Relaxed structures from a DFT study of these cases:
- atomic Cl on the Al-terminated Al3Ta(110) surface; 1.4 Cl atoms/nm²
- subsurface interstitial Cl under the Al-terminated Al3Ta(110) surface; 1.4 Cl atoms/nm²
- inward diffusion of Cl at the Al-terminated Al3Ta(110) surface; 1.4 Cl atoms/nm²
- outward diffusion of Cl at the Al-terminated Al3Ta(110) surface; 1.4 Cl atoms/nm²
- the transition state for diffusion of Cl into the Al-terminated Al3Ta(110) surface; 1.4 Cl atoms/nm²

They can include metastable forms, forms that only their symmetry keeps from distorting, and reference structures, such as a clean host or a free molecule. Many lattices were held, and may come from another functional. Learned potentials proposed many of the starting structures, and made any amorphous part.

A slab (42 Al, 1 Cl and 12 Ta atoms), relaxed in rev-vdW-DF2 with the first 18 atoms held:
55
Lattice="8.5481 0 0 -4.2741 8.1571 0 0 0 24.4" pbc="T T F"
Al 2.137 1.359 5.5
Al 6.411 1.359 5.5
Al -2.137 4.079 5.5
Al 2.137 4.079 5.5
Al -2.137 6.798 5.5
Al 2.137 6.798 5.5
Ta 0 0 6.859
Al 4.274 0 6.859
Al 0 2.719 6.859
Ta 4.274 2.719 6.859
Ta 0 5.438 6.859
Al 4.274 5.438 6.859
Al 2.137 1.359 8.219
Al 6.411 1.359 8.219
Al -2.137 4.079 8.219
Al 2.137 4.079 8.219
Al -2.137 6.798 8.219
Al 2.137 6.798 8.219
Ta 4.273 0 9.607
Al 8.546 0.001 9.588
Ta 0.001 2.719 9.602
Al 4.28 2.719 9.586
Al -0.002 5.438 9.588
Ta 4.274 5.438 9.607
Al 2.135 1.358 10.943
Al 6.412 1.359 10.95
Al -2.136 4.079 10.949
Al 2.135 4.081 10.943
Al -2.138 6.797 10.948
Al 2.136 6.798 10.948
Ta 0.001 0 12.305
Al 0.016 2.719 12.317
Ta 4.275 2.719 12.305
Ta 0.001 5.438 12.304
Al 4.273 5.441 12.319
Al -0.001 8.154 12.319
Al 2.135 1.354 13.643
Al 2.135 4.084 13.643
Al 6.409 1.363 13.655
Al 6.409 4.076 13.655
Al -2.137 6.791 13.653
Al 2.137 6.804 13.653
Ta -0.004 2.719 15.001
Ta 4.28 5.441 15.021
Ta 0.006 8.155 15.021
Al -0.002 0.003 15.244
Al 4.284 2.719 15.174
Al -0.002 5.436 15.244
Al 2.135 1.364 16.283
Al 2.135 4.075 16.283
Al -2.14 6.809 16.29
Al 2.134 6.787 16.29
Al 6.415 1.344 16.369
Al -2.134 4.095 16.368
Cl 6.111 2.719 18.317

A slab (42 Al, 1 Cl and 12 Ta atoms), relaxed in rev-vdW-DF2 with the first 18 atoms held:
55
Lattice="8.5481 0 0 -4.2741 8.1571 0 0 0 24.4" pbc="T T F"
Al 2.137 1.359 5.5
Al 6.411 1.359 5.5
Al -2.137 4.079 5.5
Al 2.137 4.079 5.5
Al -2.137 6.798 5.5
Al 2.137 6.798 5.5
Ta 0 0 6.859
Al 4.274 0 6.859
Al 0 2.719 6.859
Ta 4.274 2.719 6.859
Ta 0 5.438 6.859
Al 4.274 5.438 6.859
Al 2.137 1.359 8.219
Al 6.411 1.359 8.219
Al -2.137 4.079 8.219
Al 2.137 4.079 8.219
Al -2.137 6.798 8.219
Al 2.137 6.798 8.219
Al 0 0.001 9.583
Ta 4.27 0.001 9.605
Ta -0.004 2.718 9.605
Al 4.274 2.719 9.583
Al 0.001 5.438 9.605
Ta 4.282 5.438 9.598
Al 2.158 4.091 10.931
Al 2.158 6.786 10.931
Al 6.386 1.336 10.957
Al 2.112 1.383 10.957
Al 6.408 4.074 10.953
Al -2.14 6.803 10.952
Ta 0.002 0.003 12.288
Al 4.156 0.02 12.318
Al -0.118 2.699 12.318
Ta 4.276 2.716 12.288
Al 4.353 5.438 12.34
Ta -0.012 5.438 12.37
Al 2.022 3.845 13.537
Al 2.022 7.031 13.537
Al 2.123 1.286 13.672
Al 6.398 1.433 13.672
Al 6.352 4.09 13.77
Al -2.195 6.787 13.77
Cl 3.227 5.438 14.647
Ta 4.313 0.02 15.058
Ta 0.039 2.699 15.058
Al 0.034 5.438 15.202
Al 4.349 2.83 15.338
Al -4.199 8.046 15.338
Al 2.2 1.359 16.316
Al 6.474 1.36 16.316
Al -1.914 4.02 16.568
Al -1.913 6.856 16.568
Al 1.968 3.97 16.687
Ta 4.377 5.438 16.65
Al 1.968 6.906 16.687

A slab (42 Al, 1 Cl and 12 Ta atoms), relaxed in rev-vdW-DF2 with the first 18 atoms held:
55
Lattice="8.5481 0 0 -4.2741 8.1571 0 0 0 24.4" pbc="T T F"
Al 2.137 1.359 5.5
Al 6.411 1.359 5.5
Al -2.137 4.079 5.5
Al 2.137 4.079 5.5
Al -2.137 6.798 5.5
Al 2.137 6.798 5.5
Ta 0 0 6.859
Al 4.274 0 6.859
Al 0 2.719 6.859
Ta 4.274 2.719 6.859
Ta 0 5.438 6.859
Al 4.274 5.438 6.859
Al 2.137 1.359 8.219
Al 6.411 1.359 8.219
Al -2.137 4.079 8.219
Al 2.137 4.079 8.219
Al -2.137 6.798 8.219
Al 2.137 6.798 8.219
Al 0.001 0 9.557
Ta 4.274 0 9.599
Ta 0 2.713 9.622
Al 4.274 2.721 9.586
Al 0 5.437 9.586
Ta 4.274 5.445 9.623
Al 2.138 1.358 10.934
Al 6.41 1.358 10.934
Al -2.137 6.799 10.935
Al 2.136 6.799 10.935
Al -2.137 4.079 10.96
Al 2.137 4.079 10.96
Ta 0 0.001 12.277
Al 4.274 0 12.293
Ta 4.274 2.733 12.309
Ta 0 5.425 12.311
Al 0 2.715 12.357
Al 4.274 5.443 12.362
Al 2.213 1.401 13.633
Al 6.334 1.4 13.633
Al -2.062 6.758 13.634
Al 2.062 6.758 13.635
Al 2.137 4.079 13.689
Al 6.409 4.079 13.689
Cl 0 0.007 14.791
Ta 4.274 0 14.992
Ta -0.001 2.624 15.092
Ta 4.274 5.532 15.1
Al 4.274 2.785 15.219
Al -0.001 5.372 15.219
Al 2.265 1.371 16.377
Al 6.282 1.371 16.377
Al -2.136 4.076 16.364
Al 2.134 4.076 16.364
Al -2.008 6.782 16.377
Al 2.007 6.781 16.378
Al 4.273 8.144 17.247

A slab (42 Al, 1 Cl and 12 Ta atoms), relaxed in rev-vdW-DF2 with the first 18 atoms held:
55
Lattice="8.5481 0 0 -4.2741 8.1571 0 0 0 24.4" pbc="T T F"
Al 2.137 1.359 5.5
Al 6.411 1.359 5.5
Al -2.137 4.079 5.5
Al 2.137 4.079 5.5
Al -2.137 6.798 5.5
Al 2.137 6.798 5.5
Ta 0 0 6.859
Al 4.274 0 6.859
Al 0 2.719 6.859
Ta 4.274 2.719 6.859
Ta 0 5.438 6.859
Al 4.274 5.438 6.859
Al 2.137 1.359 8.219
Al 6.411 1.359 8.219
Al -2.137 4.079 8.219
Al 2.137 4.079 8.219
Al -2.137 6.798 8.219
Al 2.137 6.798 8.219
Al 0.009 0.003 9.586
Ta 4.273 0 9.609
Ta 0.003 2.719 9.603
Al 4.255 2.719 9.576
Al 0.009 5.436 9.586
Ta 4.273 5.438 9.609
Al 6.415 1.363 10.928
Al -2.133 4.075 10.928
Al -2.141 6.796 10.933
Al 2.134 6.8 10.934
Al 2.137 1.361 10.994
Al 2.138 4.077 10.994
Al 4.259 0.003 12.312
Al 0.037 2.719 12.303
Ta 4.277 2.719 12.278
Ta 0.005 5.441 12.313
Al 4.259 5.436 12.312
Ta -4.269 8.155 12.313
Al 6.417 1.357 13.61
Al -2.131 4.081 13.61
Al -2.114 6.808 13.612
Al 2.16 6.788 13.613
Al 2.107 1.363 13.842
Al 2.108 4.075 13.842
Ta -0.091 2.72 15.015
Al 4.296 2.719 14.985
Ta 4.324 5.469 15.034
Ta 0.051 8.127 15.034
Al 0 0.027 15.192
Al 0 5.413 15.191
Al 2.171 6.691 16.238
Al -2.103 6.905 16.238
Al 6.396 1.35 16.282
Al 6.394 4.089 16.282
Al 3.394 1.4 17.158
Al 3.375 4.037 17.151
Cl 1.122 2.725 17.264

A slab (42 Al, 1 Cl and 12 Ta atoms), relaxed in rev-vdW-DF2 with the first 18 atoms held:
55
Lattice="8.5481 0 0 -4.2741 8.1571 0 0 0 24.4" pbc="T T F"
Al 2.137 1.359 5.5
Al 6.411 1.359 5.5
Al -2.137 4.079 5.5
Al 2.137 4.079 5.5
Al -2.137 6.798 5.5
Al 2.137 6.798 5.5
Ta 0 0 6.859
Al 4.274 0 6.859
Al 0 2.719 6.859
Ta 4.274 2.719 6.859
Ta 0 5.438 6.859
Al 4.274 5.438 6.859
Al 2.137 1.359 8.219
Al 6.411 1.359 8.219
Al -2.137 4.079 8.219
Al 2.137 4.079 8.219
Al -2.137 6.798 8.219
Al 2.137 6.798 8.219
Ta -0.061 2.632 9.528
Al -0.303 5.528 9.544
Al 8.537 0.01 9.63
Al 4.412 2.685 9.57
Ta 4.341 5.506 9.616
Ta 0.016 8.149 9.672
Al 2.165 1.385 10.976
Al 6.409 1.37 10.998
Al 2.83 4.08 10.985
Al 6.357 4.156 11.042
Al 2.159 6.873 11.041
Cl 0.765 4.163 11.115
Al -2.125 6.884 11.074
Ta -0.002 0.127 12.392
Al 4.24 0.119 12.431
Al -0.43 2.747 12.53
Ta 4.34 2.781 12.479
Al 4.336 5.582 12.486
Ta -0.1 5.673 12.67
Al 2.09 1.534 13.722
Al 2.158 4.219 13.836
Al 2.153 6.897 13.775
Al -2.192 6.981 13.827
Al 6.354 1.409 13.865
Al -2.183 4.246 13.869
Ta 4.25 0.129 15.166
Ta -0.014 2.873 15.158
Ta 4.259 5.575 15.21
Al -0.022 0.148 15.38
Al 4.259 2.847 15.439
Al -0.029 5.583 15.493
Al 2.116 1.496 16.395
Al 2.124 6.949 16.442
Al 6.399 1.499 16.488
Al -2.164 4.208 16.497
Al 2.122 4.217 16.465
Al -2.171 6.945 16.47

A slab (42 Al, 1 Cl and 12 Ta atoms), relaxed in rev-vdW-DF2 with the first 18 atoms held:
55
Lattice="8.5481 0 0 -4.2741 8.1571 0 0 0 24.4" pbc="T T F"
Al 2.137 1.359 5.5
Al 6.411 1.359 5.5
Al -2.137 4.079 5.5
Al 2.137 4.079 5.5
Al -2.137 6.798 5.5
Al 2.137 6.798 5.5
Ta 0 0 6.859
Al 4.274 0 6.859
Al 0 2.719 6.859
Ta 4.274 2.719 6.859
Ta 0 5.438 6.859
Al 4.274 5.438 6.859
Al 2.137 1.359 8.219
Al 6.411 1.359 8.219
Al -2.137 4.079 8.219
Al 2.137 4.079 8.219
Al -2.137 6.798 8.219
Al 2.137 6.798 8.219
Al 0.013 0.003 9.589
Ta 0.001 2.717 9.607
Al 4.262 2.724 9.582
Al 0.006 5.437 9.594
Ta 4.279 5.449 9.622
Ta -0.002 8.154 9.616
Al 2.164 1.344 10.939
Al 6.39 1.372 10.889
Al 2.172 4.101 10.935
Al -2.124 6.786 10.949
Al 6.417 4.055 10.969
Al 2.133 6.819 10.966
Ta -0.009 0.029 12.325
Ta 4.262 2.729 12.305
Al 0.191 2.778 12.267
Ta 0.001 5.439 12.327
Al 4.276 5.455 12.331
Al 0.027 8.152 12.352
Al 2.202 1.351 13.694
Cl 6.796 1.406 13.66
Al -2.149 4.145 13.65
Al 2.175 4.062 13.671
Al 2.121 6.716 13.686
Al -2.112 6.788 13.667
Ta 0.023 2.66 14.987
Ta 4.278 5.383 15.037
Al -4.118 8.068 15.089
Ta -0.017 8.092 15.066
Al 4.293 2.669 15.287
Al 0.013 5.374 15.267
Al 2.162 4.031 16.324
Al 6.423 4.019 16.325
Al 2.165 1.309 16.406
Al 6.412 1.283 16.413
Al -2.09 6.74 16.401
Al 2.142 6.786 16.357
Al 4.29 8.086 17.741

A slab (42 Al, 1 Cl and 12 Ta atoms), relaxed in rev-vdW-DF2 with the first 18 atoms held:
55
Lattice="8.5481 0 0 -4.2741 8.1571 0 0 0 24.4" pbc="T T F"
Al 2.137 1.359 5.5
Al 6.411 1.359 5.5
Al -2.137 4.079 5.5
Al 2.137 4.079 5.5
Al -2.137 6.798 5.5
Al 2.137 6.798 5.5
Ta 0 0 6.859
Al 4.274 0 6.859
Al 0 2.719 6.859
Ta 4.274 2.719 6.859
Ta 0 5.438 6.859
Al 4.274 5.438 6.859
Al 2.137 1.359 8.219
Al 6.411 1.359 8.219
Al -2.137 4.079 8.219
Al 2.137 4.079 8.219
Al -2.137 6.798 8.219
Al 2.137 6.798 8.219
Al 0 0.002 9.57
Ta 4.274 0.002 9.6
Ta 0 2.713 9.637
Al 4.275 2.718 9.594
Al 0 5.436 9.581
Ta 4.274 5.443 9.602
Al 2.134 1.359 10.95
Al 6.414 1.359 10.95
Al -2.132 6.799 10.926
Al 2.132 6.799 10.927
Al -2.131 4.075 10.952
Al 2.131 4.075 10.952
Al 4.274 0.008 12.302
Ta 4.274 2.734 12.335
Ta 0 5.428 12.287
Al 4.275 5.439 12.285
Ta 4.274 8.143 12.303
Al 0 2.7 12.413
Al -2.048 6.753 13.614
Al 2.048 6.753 13.614
Al 2.149 1.383 13.662
Al 6.398 1.383 13.662
Al -2.127 4.084 13.672
Al 2.126 4.084 13.671
Ta 4.274 5.422 14.939
Cl 4.275 7.844 14.934
Ta 4.274 0.031 15.002
Ta 0 2.826 15.19
Al 4.274 2.766 15.208
Al 0 5.472 15.218
Al 2.215 1.484 16.345
Al 6.332 1.484 16.345
Al -2.192 4.204 16.326
Al 2.191 4.205 16.325
Al -2.022 6.916 16.441
Al 2.023 6.917 16.441
Al 0 0.424 17.256

A slab (42 Al, 1 Cl and 12 Ta atoms), relaxed in rev-vdW-DF2 with the first 18 atoms held:
55
Lattice="8.5481 0 0 -4.2741 8.1571 0 0 0 24.4" pbc="T T F"
Al 2.137 1.359 5.5
Al 6.411 1.359 5.5
Al -2.137 4.079 5.5
Al 2.137 4.079 5.5
Al -2.137 6.798 5.5
Al 2.137 6.798 5.5
Ta 0 0 6.859
Al 4.274 0 6.859
Al 0 2.719 6.859
Ta 4.274 2.719 6.859
Ta 0 5.438 6.859
Al 4.274 5.438 6.859
Al 2.137 1.359 8.219
Al 6.411 1.359 8.219
Al -2.137 4.079 8.219
Al 2.137 4.079 8.219
Al -2.137 6.798 8.219
Al 2.137 6.798 8.219
Al 0.01 0 9.577
Ta 4.304 -0.001 9.649
Ta -0.002 2.72 9.623
Al 4.236 2.731 9.594
Al -0.04 5.425 9.593
Ta 4.27 5.438 9.628
Al 2.161 1.398 10.949
Al 6.374 1.43 10.866
Al 2.096 6.728 10.856
Al 2.118 4.067 10.966
Al 6.394 4.091 10.969
Al -2.113 6.762 10.95
Ta -4.063 8.155 12.235
Al -0.116 2.7 12.384
Ta 4.259 2.746 12.357
Ta -0.02 5.402 12.359
Al 4.168 5.446 12.386
Al -0.162 8.156 12.407
Cl 2.327 8.121 13.058
Al 2.087 1.329 13.74
Al 2.122 3.914 13.656
Al -2.153 4.233 13.667
Al -2.184 6.819 13.741
Al 6.081 1.806 14.155
Al 1.788 6.316 14.2
Ta -0.067 2.741 15.113
Ta 4.21 5.403 15.115
Ta -0.179 8.151 15.25
Al 4.185 8.154 15.344
Al 4.051 2.718 15.53
Al -0.233 5.425 15.559
Al 1.983 1.367 16.422
Al 6.26 3.99 16.374
Al 1.994 4.155 16.371
Al -2.295 6.784 16.428
Al 6.377 1.302 16.64
Al 2.117 6.845 16.665

A slab (42 Al, 1 Cl and 12 Ta atoms), relaxed in rev-vdW-DF2 with the first 18 atoms held:
55
Lattice="8.5481 0 0 -4.2741 8.1571 0 0 0 24.4" pbc="T T F"
Al 2.137 1.359 5.5
Al 6.411 1.359 5.5
Al -2.137 4.079 5.5
Al 2.137 4.079 5.5
Al -2.137 6.798 5.5
Al 2.137 6.798 5.5
Ta 0 0 6.859
Al 4.274 0 6.859
Al 0 2.719 6.859
Ta 4.274 2.719 6.859
Ta 0 5.438 6.859
Al 4.274 5.438 6.859
Al 2.137 1.359 8.219
Al 6.411 1.359 8.219
Al -2.137 4.079 8.219
Al 2.137 4.079 8.219
Al -2.137 6.798 8.219
Al 2.137 6.798 8.219
Ta 4.277 0.005 9.605
Ta 0.001 2.725 9.619
Al 4.259 2.717 9.6
Al -0.005 5.447 9.597
Ta 4.268 5.428 9.62
Al -4.265 8.151 9.557
Al 6.428 1.347 10.897
Al 2.114 1.381 10.934
Al -2.165 6.777 10.932
Al 2.119 4.102 10.957
Al 6.407 4.059 10.971
Al 2.127 6.826 10.969
Ta -4.244 8.134 12.245
Ta 4.257 2.711 12.34
Al 4.27 5.409 12.337
Ta -0.001 5.452 12.331
Al -0.199 8.117 12.28
Al -0.031 2.727 12.351
Al 2.16 6.76 13.65
Al 2.07 1.391 13.682
Cl 5.918 1.397 13.651
Al 2.14 4.088 13.683
Al -2.119 4.165 13.688
Al -2.175 6.823 13.67
Ta 4.241 0.094 15.01
Al 8.486 0.055 14.973
Ta 0.009 2.8 15.073
Ta 4.275 5.469 15.06
Al -0.022 5.522 15.262
Al 4.179 2.809 15.502
Al -2.122 4.107 16.33
Al 2.071 1.372 16.37
Al 6.445 1.395 16.399
Al 2.069 4.176 16.351
Al -2.161 6.858 16.36
Al 2.11 6.887 16.351
Al 4.279 8.061 17.684

A slab (42 Al, 1 Cl and 12 Ta atoms), relaxed in rev-vdW-DF2 with the first 18 atoms held:
55
Lattice="8.5481 0 0 -4.2741 8.1571 0 0 0 24.4" pbc="T T F"
Al 2.137 1.359 5.5
Al 6.411 1.359 5.5
Al -2.137 4.079 5.5
Al 2.137 4.079 5.5
Al -2.137 6.798 5.5
Al 2.137 6.798 5.5
Ta 0 0 6.859
Al 4.274 0 6.859
Al 0 2.719 6.859
Ta 4.274 2.719 6.859
Ta 0 5.438 6.859
Al 4.274 5.438 6.859
Al 2.137 1.359 8.219
Al 6.411 1.359 8.219
Al -2.137 4.079 8.219
Al 2.137 4.079 8.219
Al -2.137 6.798 8.219
Al 2.137 6.798 8.219
Ta 4.271 0 9.625
Al 8.509 0.012 9.595
Ta -0.002 2.719 9.625
Al 4.236 2.707 9.594
Al 0.01 5.438 9.576
Ta 4.304 5.437 9.65
Al 2.161 4.042 10.95
Al 6.373 4.01 10.862
Al -2.176 6.867 10.859
Al 6.392 1.348 10.968
Al 2.12 1.371 10.968
Al 2.161 6.834 10.95
Ta 0.21 5.439 12.235
Ta -0.016 0.031 12.361
Al -0.114 2.733 12.385
Ta 4.258 2.687 12.36
Al 4.109 5.436 12.408
Al -0.114 8.144 12.385
Cl -1.948 5.439 13.064
Al 6.394 1.2 13.661
Al 2.121 1.518 13.662
Al 2.088 4.104 13.741
Al 2.088 6.771 13.74
Al 6.074 3.614 14.182
Al -2.473 7.261 14.187
Ta 4.212 0.027 15.114
Ta -0.063 2.69 15.116
Al -0.085 5.436 15.348
Ta 4.093 5.438 15.25
Al 8.319 0.007 15.538
Al 4.047 2.711 15.542
Al 1.991 1.276 16.373
Al 6.264 1.442 16.375
Al 1.986 4.067 16.426
Al 1.985 6.808 16.427
Al -2.159 4.13 16.654
Al -2.161 6.745 16.661

A slab (42 Al, 1 Cl and 12 Ta atoms), relaxed in rev-vdW-DF2 with the first 18 atoms held:
55
Lattice="8.5481 0 0 -4.2741 8.1571 0 0 0 24.4" pbc="T T F"
Al 2.137 1.359 5.5
Al 6.411 1.359 5.5
Al -2.137 4.079 5.5
Al 2.137 4.079 5.5
Al -2.137 6.798 5.5
Al 2.137 6.798 5.5
Ta 0 0 6.859
Al 4.274 0 6.859
Al 0 2.719 6.859
Ta 4.274 2.719 6.859
Ta 0 5.438 6.859
Al 4.274 5.438 6.859
Al 2.137 1.359 8.219
Al 6.411 1.359 8.219
Al -2.137 4.079 8.219
Al 2.137 4.079 8.219
Al -2.137 6.798 8.219
Al 2.137 6.798 8.219
Al 8.538 0.006 9.556
Ta 0.005 2.729 9.62
Al 4.279 2.708 9.598
Al 0.015 5.44 9.6
Ta 4.275 5.432 9.62
Ta -0.002 8.152 9.605
Al 6.437 1.378 10.93
Al -2.155 6.81 10.893
Al 2.161 6.773 10.933
Al 2.147 1.33 10.968
Al -2.135 4.096 10.971
Al 2.154 4.054 10.957
Ta 8.517 0.023 12.244
Al 4.476 0.034 12.281
Al 0 2.747 12.337
Ta 4.273 2.701 12.332
Ta 0.017 5.444 12.338
Al 4.308 5.427 12.354
Cl -1.641 6.766 13.638
Al 6.446 1.338 13.671
Al 2.11 1.402 13.65
Al 6.391 4.001 13.691
Al 2.13 4.07 13.682
Al 2.204 6.763 13.68
Al -4.217 8.097 14.969
Ta 0.03 8.058 15.011
Ta -0.003 2.686 15.059
Ta 4.259 5.35 15.075
Al 4.293 2.63 15.262
Al 0.086 5.345 15.503
Al 2.2 3.976 16.348
Al 6.391 4.044 16.332
Al 2.162 1.261 16.35
Al 6.432 1.294 16.361
Al -2.176 6.751 16.387
Al 2.196 6.783 16.371
Al -0.011 0.085 17.679
